Relaxed structures from a DFT study of GeH4 adsorbed on TiN(111), with a full layer of O in the places of the next N

They can include metastable forms and reference structures, such as a clean host or a free molecule. Learned potentials proposed many of the starting structures, and made any amorphous part.

A slab (GeH4N36O24Ti48), relaxed in r2SCAN+rVV10 with the first 48 atoms held:
113
Lattice="10.3475 0 0 -5.1737 8.9612 0 0 0 26" pbc="T T F"
O 1.725 0 5
O 6.898 0 5
O -0.862 1.494 5
O 4.311 1.494 5
O 1.725 2.987 5
O 6.898 2.987 5
O -0.862 4.481 5
O 4.311 4.481 5
O -3.449 5.974 5
O 1.725 5.974 5
O -0.862 7.468 5
O 4.311 7.468 5
Ti 3.449 0 5.95
Ti 8.623 0 5.95
Ti 0.862 1.494 5.95
Ti 6.036 1.494 5.95
Ti -1.725 2.987 5.95
Ti 3.449 2.987 5.95
Ti 0.862 4.481 5.95
Ti 6.036 4.481 5.95
Ti -1.725 5.974 5.95
Ti 3.449 5.974 5.95
Ti -4.311 7.468 5.95
Ti 0.862 7.468 5.95
N 0 0 7.17
N 5.174 0 7.17
N 2.587 1.494 7.17
N 7.761 1.494 7.17
N 0 2.987 7.17
N 5.174 2.987 7.17
N -2.587 4.481 7.17
N 2.587 4.481 7.17
N 0 5.974 7.17
N 5.174 5.974 7.17
N -2.587 7.468 7.17
N 2.587 7.468 7.17
Ti 1.725 0 8.389
Ti 6.898 0 8.389
Ti -0.862 1.494 8.389
Ti 4.311 1.494 8.389
Ti 1.725 2.987 8.389
Ti 6.898 2.987 8.389
Ti -0.862 4.481 8.389
Ti 4.311 4.481 8.389
Ti -3.449 5.974 8.389
Ti 1.725 5.974 8.389
Ti -0.862 7.468 8.389
Ti 4.311 7.468 8.389
N 3.45 0.002 9.609
N 8.624 0.002 9.609
N 0.863 1.495 9.609
N 6.037 1.495 9.609
N -1.724 2.989 9.609
N 3.45 2.989 9.61
N 0.863 4.482 9.609
N 6.037 4.482 9.609
N -1.724 5.976 9.609
N 3.45 5.976 9.609
N -4.311 7.469 9.609
N 0.863 7.469 9.609
Ti 0.002 0.003 10.819
Ti 5.176 0.003 10.819
Ti 2.588 1.497 10.819
Ti 7.762 1.496 10.819
Ti 0.002 2.99 10.82
Ti 5.176 2.989 10.819
Ti -2.585 4.483 10.819
Ti 2.588 4.484 10.819
Ti 0.001 5.977 10.819
Ti 5.175 5.977 10.819
Ti -2.585 7.47 10.818
Ti 2.589 7.47 10.82
N 1.726 0.004 12.057
N 6.899 0.003 12.059
N -0.861 1.496 12.059
N 4.314 1.497 12.058
N 1.726 2.99 12.059
N 6.9 2.99 12.059
N -0.861 4.483 12.058
N 4.313 4.484 12.059
N -3.448 5.976 12.057
N 1.726 5.977 12.059
N -0.86 7.47 12.058
N 4.312 7.47 12.058
Ti 3.457 0.014 13.298
Ti 8.63 0.013 13.302
Ti 0.869 1.505 13.307
Ti 6.044 1.506 13.304
Ti -1.718 2.999 13.301
Ti 3.456 3 13.301
Ti 0.87 4.492 13.302
Ti 6.044 4.494 13.304
Ti -1.716 5.985 13.3
Ti 3.456 5.986 13.304
Ti -4.306 7.48 13.297
Ti 0.869 7.48 13.304
O 0.002 0.002 14.228
O 5.174 0.002 14.228
O 2.588 1.495 14.227
O 7.761 1.495 14.229
O 0.001 2.988 14.228
O 5.175 2.989 14.228
O -2.586 4.483 14.228
O 2.588 4.482 14.228
O 0.001 5.976 14.228
O 5.174 5.976 14.228
O -2.586 7.47 14.221
O 2.587 7.469 14.228
H -3.151 8.786 16.848
H -3.458 6.321 16.854
H -1.168 7.287 16.851
Ge -2.592 7.466 17.358
H -2.591 7.47 18.88

A slab (GeH4N36O24Ti48), relaxed in rev-vdW-DF2 with the first 48 atoms held:
113
Lattice="10.362 0 0 -5.181 8.9737 0 0 0 26.0364" pbc="T T F"
O 1.727 0 5.007
O 6.908 0 5.007
O -0.863 1.496 5.007
O 4.317 1.496 5.007
O 1.727 2.991 5.007
O 6.908 2.991 5.007
O -0.863 4.487 5.007
O 4.317 4.487 5.007
O -3.454 5.982 5.007
O 1.727 5.982 5.007
O -0.863 7.479 5.007
O 4.317 7.479 5.007
Ti 3.454 0 5.958
Ti 8.635 0 5.958
Ti 0.863 1.496 5.958
Ti 6.045 1.496 5.958
Ti -1.727 2.991 5.958
Ti 3.454 2.991 5.958
Ti 0.863 4.487 5.958
Ti 6.045 4.487 5.958
Ti -1.727 5.982 5.958
Ti 3.454 5.982 5.958
Ti -4.317 7.479 5.958
Ti 0.863 7.479 5.958
N 0 0 7.18
N 5.181 0 7.18
N 2.591 1.496 7.18
N 7.772 1.496 7.18
N 0 2.991 7.18
N 5.181 2.991 7.18
N -2.591 4.487 7.18
N 2.591 4.487 7.18
N 0 5.982 7.18
N 5.181 5.982 7.18
N -2.591 7.479 7.18
N 2.591 7.479 7.18
Ti 1.727 0 8.401
Ti 6.908 0 8.401
Ti -0.863 1.496 8.401
Ti 4.317 1.496 8.401
Ti 1.727 2.991 8.401
Ti 6.908 2.991 8.401
Ti -0.863 4.487 8.401
Ti 4.317 4.487 8.401
Ti -3.454 5.982 8.401
Ti 1.727 5.982 8.401
Ti -0.863 7.479 8.401
Ti 4.317 7.479 8.401
N 3.455 0.002 9.622
N 8.636 0.002 9.622
N 0.864 1.497 9.622
N 6.045 1.497 9.622
N -1.726 2.993 9.622
N 3.455 2.993 9.622
N 0.865 4.488 9.622
N 6.045 4.488 9.622
N -1.726 5.984 9.622
N 3.455 5.984 9.622
N -4.317 7.48 9.622
N 0.865 7.48 9.622
Ti 0.002 0.003 10.834
Ti 5.183 0.003 10.834
Ti 2.592 1.499 10.834
Ti 7.773 1.498 10.835
Ti 0.001 2.994 10.835
Ti 5.183 2.994 10.835
Ti -2.589 4.489 10.835
Ti 2.592 4.49 10.834
Ti 0.002 5.985 10.834
Ti 5.182 5.985 10.834
Ti -2.589 7.481 10.833
Ti 2.592 7.481 10.835
N 1.728 0.003 12.071
N 6.909 0.002 12.073
N -0.862 1.498 12.073
N 4.319 1.499 12.072
N 1.729 2.994 12.073
N 6.909 2.994 12.073
N -0.862 4.489 12.073
N 4.319 4.489 12.073
N -3.453 5.984 12.071
N 1.729 5.985 12.073
N -0.861 7.481 12.072
N 4.318 7.48 12.073
Ti 3.461 0.011 13.315
Ti 8.642 0.011 13.319
Ti 0.87 1.506 13.321
Ti 6.051 1.506 13.319
Ti -1.721 3.002 13.319
Ti 3.46 3.002 13.32
Ti 0.87 4.498 13.319
Ti 6.052 4.498 13.32
Ti -1.72 5.992 13.315
Ti 3.461 5.994 13.32
Ti -4.312 7.489 13.314
Ti 0.869 7.489 13.321
O -2.589 7.48 14.248
O 0.002 0.001 14.255
O 5.181 0.001 14.255
O 2.591 1.497 14.254
O 7.773 1.497 14.255
O 0.002 2.993 14.255
O 5.182 2.993 14.255
O -2.59 4.49 14.255
O 2.592 4.488 14.255
O 0.001 5.984 14.253
O 5.182 5.984 14.254
O 2.591 7.479 14.255
H -1.348 6.694 16.949
H -3.855 6.802 16.961
H -2.508 8.918 16.96
Ge -2.568 7.47 17.468
H -2.56 7.466 19.003

A slab (GeH4N36O24Ti48), relaxed in vdW-DF2 with the first 48 atoms held:
113
Lattice="10.6041 0 0 -5.3021 9.1834 0 0 0 26.6448" pbc="T T F"
O 1.768 0 5.124
O 7.069 0 5.124
O -0.883 1.531 5.124
O 4.418 1.531 5.124
O 1.768 3.061 5.124
O 7.069 3.061 5.124
O -0.883 4.592 5.124
O 4.418 4.592 5.124
O -3.535 6.122 5.124
O 1.768 6.122 5.124
O -0.883 7.653 5.124
O 4.418 7.653 5.124
Ti 3.534 0 6.098
Ti 8.837 0 6.098
Ti 0.883 1.531 6.098
Ti 6.186 1.531 6.098
Ti -1.768 3.061 6.098
Ti 3.534 3.061 6.098
Ti 0.883 4.592 6.098
Ti 6.186 4.592 6.098
Ti -1.768 6.122 6.098
Ti 3.534 6.122 6.098
Ti -4.418 7.653 6.098
Ti 0.883 7.653 6.098
N 0 0 7.348
N 5.302 0 7.348
N 2.651 1.531 7.348
N 7.953 1.531 7.348
N 0 3.061 7.348
N 5.302 3.061 7.348
N -2.651 4.592 7.348
N 2.651 4.592 7.348
N 0 6.122 7.348
N 5.302 6.122 7.348
N -2.651 7.653 7.348
N 2.651 7.653 7.348
Ti 1.768 0 8.597
Ti 7.069 0 8.597
Ti -0.883 1.531 8.597
Ti 4.418 1.531 8.597
Ti 1.768 3.061 8.597
Ti 7.069 3.061 8.597
Ti -0.883 4.592 8.597
Ti 4.418 4.592 8.597
Ti -3.535 6.122 8.597
Ti 1.768 6.122 8.597
Ti -0.883 7.653 8.597
Ti 4.418 7.653 8.597
N 3.535 0.001 9.846
N 8.837 0.001 9.847
N 0.884 1.532 9.847
N 6.186 1.531 9.847
N -1.767 3.062 9.847
N 3.535 3.062 9.847
N 0.884 4.593 9.847
N 6.186 4.592 9.847
N -1.767 6.123 9.846
N 3.535 6.123 9.847
N -4.418 7.654 9.846
N 0.884 7.654 9.847
Ti 0 0.001 11.086
Ti 5.303 0.001 11.085
Ti 2.651 1.531 11.085
Ti 7.953 1.531 11.085
Ti 0 3.062 11.086
Ti 5.302 3.061 11.086
Ti -2.651 4.592 11.086
Ti 2.651 4.592 11.084
Ti 0 6.123 11.085
Ti 5.302 6.123 11.085
Ti -2.651 7.654 11.083
Ti 2.652 7.654 11.086
N 1.768 0.004 12.349
N 4.42 1.534 12.35
N -3.534 6.124 12.349
N -0.882 7.655 12.349
N 7.07 0.002 12.351
N -0.883 1.533 12.351
N 1.768 3.064 12.351
N 7.07 3.063 12.351
N -0.882 4.594 12.35
N 4.419 4.594 12.35
N 1.769 6.124 12.35
N 4.419 7.655 12.35
Ti 3.544 0.017 13.632
Ti 8.847 0.018 13.637
Ti 0.893 1.547 13.642
Ti 6.196 1.548 13.638
Ti -1.758 3.078 13.637
Ti 3.544 3.078 13.638
Ti 0.893 4.61 13.638
Ti 6.196 4.609 13.642
Ti -1.757 6.138 13.631
Ti 3.544 6.14 13.64
Ti -4.41 7.669 13.63
Ti 0.892 7.671 13.641
O 0.002 0.003 14.562
O 5.302 0.002 14.562
O 2.652 1.533 14.561
O 7.954 1.533 14.562
O 0.002 3.063 14.562
O 5.303 3.064 14.562
O -2.651 4.595 14.562
O 2.652 4.594 14.561
O 0.001 6.126 14.56
O 5.303 6.124 14.561
O -2.65 7.656 14.554
O 2.651 7.655 14.562
H -1.623 6.633 17.308
H -4.056 7.266 17.305
H -2.291 9.057 17.311
Ge -2.657 7.651 17.821
H -2.66 7.649 19.36
